Relaxed point defects in FeVO4 (Cmcm)

Each is one defect in a periodic cell, named by the atoms that it adds and removes. Nearby atoms may have rearranged, and its site needn't be the most stable one. Unless it was free, the lattice is the bulk crystal's, which may come from another functional.

One V vacancy (Fe16O64V15, net moment 1 μB), relaxed in r2SCAN+U:
95
Lattice="-11.2123 0 0 -5.6061 -8.2549 6.1907 11.2123 16.5098 0" pbc="T T T"
Fe -0.006 8.254 0.002
Fe -2.81 12.366 0.012
Fe -2.719 4.156 0.075
O -5.628 1.952 0.188
O 2.756 6.059 0.216
O -2.858 6.172 0.19
O 0.007 10.223 0.208
O 5.588 10.228 0.208
O 2.805 14.354 0.193
O 8.425 14.352 0.208
V -8.408 -1.17 1.523
V -2.797 -1.164 1.533
O -9.911 -0.165 1.489
O -6.933 -0.197 1.538
O -4.275 -0.198 1.536
O -1.3 -0.143 1.502
V -5.647 2.94 1.533
O -7.16 3.926 1.539
O -4.254 3.956 1.53
O -1.631 4.068 1.512
V -2.827 7.119 1.541
V 2.78 7.054 1.549
O 4.255 8.044 1.541
O -4.327 8.105 1.545
O -1.322 8.094 1.544
O 1.325 8.059 1.549
V 0.006 11.204 1.546
V 5.59 11.208 1.548
O 1.485 12.185 1.538
O 4.122 12.196 1.541
O 0.778 2.554 1.581
O 1.374 3.84 1.629
O -1.489 12.181 1.552
O 7.078 12.191 1.551
O 0.214 2.235 2.697
O -8.42 -2.144 2.86
O -2.791 -2.147 2.867
O -5.611 1.948 2.876
O 2.773 6.059 2.88
O -2.85 6.154 2.88
O 0.005 10.223 2.884
O 5.58 10.22 2.884
Fe -2.678 4.14 2.978
Fe -8.42 -4.125 3.106
Fe -11.209 -0.035 3.05
Fe -5.599 0.004 3.096
Fe -8.391 4.106 3.132
Fe -0.019 8.256 3.091
Fe 5.585 8.257 3.083
Fe 8.399 12.379 3.089
O -11.213 -1.964 3.258
O -5.6 -1.966 3.311
O -8.383 2.146 3.301
O -2.793 2.155 3.268
O -0.002 6.302 3.303
O -2.833 10.402 3.322
O 2.814 10.417 3.326
O -5.622 6.297 3.353
O -12.691 -3.944 4.624
O -9.754 -3.912 4.613
O -7.086 -3.924 4.619
O -4.129 -3.948 4.639
V -11.208 -2.943 4.615
V -5.611 -2.949 4.65
O -9.915 0.226 4.581
O -6.934 0.179 4.642
O -4.274 0.188 4.631
O -1.284 0.243 4.562
V -8.404 1.166 4.638
V -2.803 1.192 4.601
O -7.069 4.255 4.639
O -4.122 4.288 4.615
O -1.465 4.323 4.644
V -5.585 5.223 4.62
V 0.009 5.301 4.627
O -1.353 8.447 4.646
O 1.324 8.448 4.643
O 1.5 4.314 4.666
O -4.332 8.455 4.698
O 4.312 8.455 4.707
V -2.832 9.423 4.659
V 2.805 9.438 4.668
O -11.234 -1.937 5.937
O -2.791 2.164 5.949
O -14.066 -6.093 5.991
O -8.399 -6.095 5.99
O -5.615 -1.956 5.978
O -8.42 2.143 5.979
O -5.597 6.122 6.045
O 0.003 6.288 5.962
Fe -13.991 -4.138 6.151
Fe -0.01 0.013 6.175
Fe -2.797 4.12 6.157
Fe -5.618 7.988 6.166
Fe 0.001 8.26 6.175
